Relaxed structures from a DFT study of Ta(NMe2)5 adsorbed on bare Si(100), with buckled dimers (p(2×2))

They can include metastable forms and reference structures, such as a clean host or a free molecule. Learned potentials proposed many of the starting structures, and made any amorphous part.

A slab (C10H46N5Si56Ta), relaxed in r2SCAN+rVV10 with the first 32 atoms held:
118
Lattice="10.8715 0 0 0 10.8715 0 0 0 33" pbc="T T F"
H 0.814 0.797 5.007
H 6.227 0.815 5
H 1.92 1.904 5.007
H 7.338 1.927 5
H 3.515 3.532 5.007
H 8.969 3.509 5
H 4.622 4.638 5.007
H 10.08 4.62 5
H 6.25 6.233 5.007
H 0.791 6.251 5
H 7.356 7.339 5.007
H 1.903 7.362 5
H 3.533 8.945 5
H 8.951 8.968 5.007
H 4.644 10.056 5
H 10.057 10.074 5.007
Si 0 0 5.929
Si 5.436 0 5.929
Si 2.718 2.718 5.929
Si 8.154 2.718 5.929
Si 0 5.436 5.929
Si 5.436 5.436 5.929
Si 2.718 8.154 5.929
Si 8.154 8.154 5.929
Si 4.077 1.359 7.287
Si 9.513 1.359 7.287
Si 1.359 4.077 7.287
Si 6.795 4.077 7.287
Si 4.077 6.795 7.287
Si 9.513 6.795 7.287
Si 1.359 9.513 7.287
Si 6.795 9.513 7.287
Si 8.132 0.025 8.645
Si 5.482 2.677 8.645
Si 10.83 2.756 8.642
Si 2.711 5.441 8.649
Si 8.166 5.418 8.647
Si 0.033 8.117 8.64
Si 5.402 8.191 8.64
Si 2.738 10.855 8.641
Si 1.339 1.364 9.898
Si 4.111 4.062 9.918
Si 6.784 6.813 9.909
Si 9.505 9.489 9.896
Si 6.816 1.363 10.114
Si 9.485 4.075 10.103
Si 1.369 6.777 10.084
Si 4.08 9.537 10.089
Si 10.803 0.04 11.197
Si 2.72 2.704 11.216
Si 5.448 5.446 11.245
Si 8.103 8.198 11.233
Si 10.863 5.429 11.485
Si 2.721 8.155 11.465
Si 5.478 10.85 11.507
Si 8.157 2.728 11.559
Si 4.105 1.485 12.73
Si 1.367 3.928 12.734
Si 4.234 6.832 12.75
Si 9.411 6.896 12.694
Si 1.209 9.562 12.654
Si 9.581 1.244 12.781
Si 6.673 4.17 12.791
Si 6.898 9.444 12.796
Si 2.041 0.712 13.436
Si 3.424 4.766 13.447
Si 7.521 6.147 13.879
Si 10.184 8.772 13.881
Si 0.441 2.221 14.118
Si 4.97 3.172 14.144
Si 5.826 7.832 14.194
Si 8.543 10.497 14.171
H 0.994 6.43 14.52
H 1.923 7.931 14.522
H 9.684 4.458 14.792
H 8.215 3.54 15.131
C 1.247 7.309 15.116
C 8.88 4.318 15.517
N 0.026 8.066 15.488
N 8.126 5.593 15.698
H 0.672 4.572 15.843
H 6.177 4.748 15.776
H 1.327 9.71 15.831
H 1.788 7.008 16.012
H 7.334 8.174 16.274
C 0.494 9.198 16.327
C 6.863 5.288 16.438
H 9.291 3.952 16.465
H 10.56 9.916 16.475
H 7.803 9.814 16.619
H 2.116 5.028 16.737
C 1.05 4.797 16.838
H 6.376 6.212 16.75
Ta 9.489 6.699 16.983
C 7.659 8.832 17.097
H 7.079 4.654 17.297
H 0.858 8.832 17.295
H 0.965 3.878 17.434
N 0.337 5.893 17.48
N 8.883 8.37 17.723
H 6.832 8.87 17.82
H 10.045 4.119 18.612
N 8.758 5.793 18.633
H 1.952 6.691 18.567
H 9.466 10.193 18.554
C 0.962 6.252 18.74
C 9.285 9.157 18.862
H 8.368 3.756 19.027
C 9.173 4.495 19.14
H 7.257 7.209 19.083
H 0.358 6.973 19.292
H 10.2 8.77 19.309
H 1.091 5.366 19.376
H 6.833 5.539 19.457
C 7.655 6.268 19.451
H 8.497 9.164 19.626
H 9.406 4.553 20.212
H 7.975 6.399 20.494

A slab (C10H46N5Si56Ta), relaxed in r2SCAN+rVV10 with the first 32 atoms held:
118
Lattice="10.8715 0 0 0 10.8715 0 0 0 33" pbc="T T F"
H 0.814 0.797 5.007
H 6.227 0.815 5
H 1.92 1.904 5.007
H 7.338 1.927 5
H 3.515 3.532 5.007
H 8.969 3.509 5
H 4.622 4.638 5.007
H 10.08 4.62 5
H 6.25 6.233 5.007
H 0.791 6.251 5
H 7.356 7.339 5.007
H 1.903 7.362 5
H 3.533 8.945 5
H 8.951 8.968 5.007
H 4.644 10.056 5
H 10.057 10.074 5.007
Si 0 0 5.929
Si 5.436 0 5.929
Si 2.718 2.718 5.929
Si 8.154 2.718 5.929
Si 0 5.436 5.929
Si 5.436 5.436 5.929
Si 2.718 8.154 5.929
Si 8.154 8.154 5.929
Si 4.077 1.359 7.287
Si 9.513 1.359 7.287
Si 1.359 4.077 7.287
Si 6.795 4.077 7.287
Si 4.077 6.795 7.287
Si 9.513 6.795 7.287
Si 1.359 9.513 7.287
Si 6.795 9.513 7.287
Si 8.137 0.015 8.64
Si 5.473 2.677 8.649
Si 10.834 2.758 8.639
Si 2.704 5.449 8.644
Si 8.164 5.426 8.647
Si 0.043 8.113 8.648
Si 5.39 8.2 8.64
Si 2.736 10.855 8.642
Si 1.348 1.373 9.895
Si 4.077 4.053 9.913
Si 6.766 6.818 9.902
Si 9.53 9.507 9.9
Si 6.809 1.334 10.099
Si 9.502 4.093 10.091
Si 1.386 6.778 10.102
Si 4.061 9.529 10.104
Si 0.016 -0.001 11.216
Si 2.711 2.697 11.242
Si 5.422 5.435 11.224
Si 8.152 8.164 11.216
Si 8.168 2.706 11.487
Si 0.013 5.426 11.499
Si 2.723 8.155 11.518
Si 5.436 10.866 11.518
Si 9.674 1.345 12.738
Si 6.657 4.073 12.711
Si 9.515 6.947 12.714
Si 1.215 9.542 12.741
Si 4.066 1.503 12.764
Si 1.366 3.919 12.769
Si 4.237 6.797 12.781
Si 6.798 9.351 12.769
Si 3.435 4.733 13.513
Si 7.478 6.113 13.478
Si 8.855 10.166 13.511
Si 2.108 0.614 13.725
Si 0.438 2.257 14.229
Si 5.041 3.15 14.188
Si 5.904 7.693 14.244
Si 10.447 8.57 14.19
H 8.611 4.798 14.989
H 10.346 4.971 15.307
H 2.363 0.232 15.394
H 8.414 10.856 15.52
H 8.181 1.752 15.632
H 2.481 4.94 15.696
C 9.373 4.918 15.796
H 2.758 3.222 16.049
H 0.763 10.529 16.067
C 8.331 0.854 16.229
H 9.164 5.883 16.279
C 1.699 0.035 16.474
C 2.5 4.173 16.511
H 7.175 3.785 16.625
N 9.29 3.823 16.718
H 7.421 0.636 16.807
H 2.343 10.11 16.864
H 0.847 6.179 16.977
N 9.495 0.945 17.059
H 9.82 9.725 17.111
N 1.606 1.166 17.22
Ta 10.78 2.541 17.226
N 1.238 4.109 17.18
H 3.327 4.478 17.17
H 3.689 1.556 17.282
C 7.99 3.825 17.365
C 0.912 5.405 17.755
C 9.669 10.571 17.796
C 2.834 1.427 17.962
H 7.88 2.973 18.034
H 7.852 4.744 17.953
H 10.831 5.367 18.283
H 8.773 10.343 18.39
H 1.69 5.726 18.463
H 10.524 10.635 18.469
H 3.064 0.592 18.633
H 2.741 2.333 18.555
N 10.611 2.575 19.23
H 8.774 1.551 19.361
H 1.495 3.674 19.612
C 9.523 2.003 20.005
C 0.7 3.164 20.149
H 9.036 2.779 20.612
H 9.892 1.234 20.698
H 1.151 2.394 20.791
H 0.208 3.89 20.811

A slab (C10H46N5Si56Ta), relaxed in r2SCAN+rVV10 with the first 32 atoms held:
118
Lattice="10.8715 0 0 0 10.8715 0 0 0 33" pbc="T T F"
H 0.814 0.797 5.007
H 6.227 0.815 5
H 1.92 1.904 5.007
H 7.338 1.927 5
H 3.515 3.532 5.007
H 8.969 3.509 5
H 4.622 4.638 5.007
H 10.08 4.62 5
H 6.25 6.233 5.007
H 0.791 6.251 5
H 7.356 7.339 5.007
H 1.903 7.362 5
H 3.533 8.945 5
H 8.951 8.968 5.007
H 4.644 10.056 5
H 10.057 10.074 5.007
Si 0 0 5.929
Si 5.436 0 5.929
Si 2.718 2.718 5.929
Si 8.154 2.718 5.929
Si 0 5.436 5.929
Si 5.436 5.436 5.929
Si 2.718 8.154 5.929
Si 8.154 8.154 5.929
Si 4.077 1.359 7.287
Si 9.513 1.359 7.287
Si 1.359 4.077 7.287
Si 6.795 4.077 7.287
Si 4.077 6.795 7.287
Si 9.513 6.795 7.287
Si 1.359 9.513 7.287
Si 6.795 9.513 7.287
Si 8.122 0.016 8.642
Si 5.476 2.667 8.643
Si 10.827 2.77 8.642
Si 2.712 5.435 8.65
Si 8.171 5.429 8.637
Si 0.038 8.113 8.639
Si 2.73 10.865 8.642
Si 5.408 8.196 8.654
Si 1.344 1.391 9.897
Si 4.089 4.029 9.918
Si 6.819 6.826 9.921
Si 9.522 9.504 9.885
Si 6.787 1.33 10.113
Si 9.484 4.107 10.096
Si 1.375 6.773 10.085
Si 4.069 9.544 10.093
Si 10.829 0.04 11.173
Si 5.465 5.421 11.191
Si 2.722 2.689 11.271
Si 8.175 8.19 11.262
Si 8.154 2.707 11.484
Si 0.009 5.438 11.507
Si 2.713 8.164 11.466
Si 5.401 0.005 11.556
Si 1.238 9.632 12.631
Si 9.653 1.346 12.715
Si 6.641 4.045 12.736
Si 4.223 6.764 12.669
Si 3.958 1.444 12.84
Si 1.306 3.892 12.769
Si 9.531 6.938 12.796
Si 6.846 9.401 12.768
Si 3.377 4.705 13.381
Si 7.467 6.094 13.463
Si 2.007 0.549 13.937
Si 8.611 10.495 13.927
Si 10.386 8.807 14.026
Si 5.905 7.651 14.1
Si 0.355 2.293 14.238
Si 4.934 3.189 14.155
H 3.379 9.004 14.593
H 1.85 7.044 14.799
H 4.396 10.381 15.023
H 8.363 2.245 15.105
C 3.555 9.759 15.359
N 8.168 0.191 15.522
H 3.472 6.878 15.482
H 6.724 1.75 15.584
N 2.342 10.579 15.561
C 2.404 6.768 15.707
C 7.798 1.573 15.753
H 2.189 5.712 15.922
H 10.82 5.987 15.882
H 7.691 9.135 16.191
H 6.338 10.267 16.247
H 9.114 5.836 16.26
H 3.848 9.259 16.285
H 3.6 1.22 16.376
C 7.425 10.173 16.387
Ta 0.535 8.794 16.477
C 2.667 0.692 16.614
H 10.381 0.871 16.604
H 1.873 1.432 16.694
C 10.085 6.138 16.672
H 8.013 1.857 16.793
N 2.037 7.619 16.825
N 10.032 7.526 17.119
H 7.637 10.398 17.443
H 10.325 5.465 17.505
H 2.795 0.183 17.577
H 7.982 7.431 17.598
C 10.464 0.599 17.657
N 0.147 10.139 17.823
H 3.819 7.276 17.859
C 2.736 7.271 18.039
H 9.465 0.651 18.105
C 8.941 7.702 18.056
H 0.229 1.337 18.159
H 2.459 6.266 18.382
H 8.88 8.733 18.394
H 2.524 7.987 18.834
H 9.084 7.045 18.927
C 0.367 9.817 19.223
H 0.61 8.76 19.35
H 1.183 10.42 19.641
H 10.334 10.022 19.808
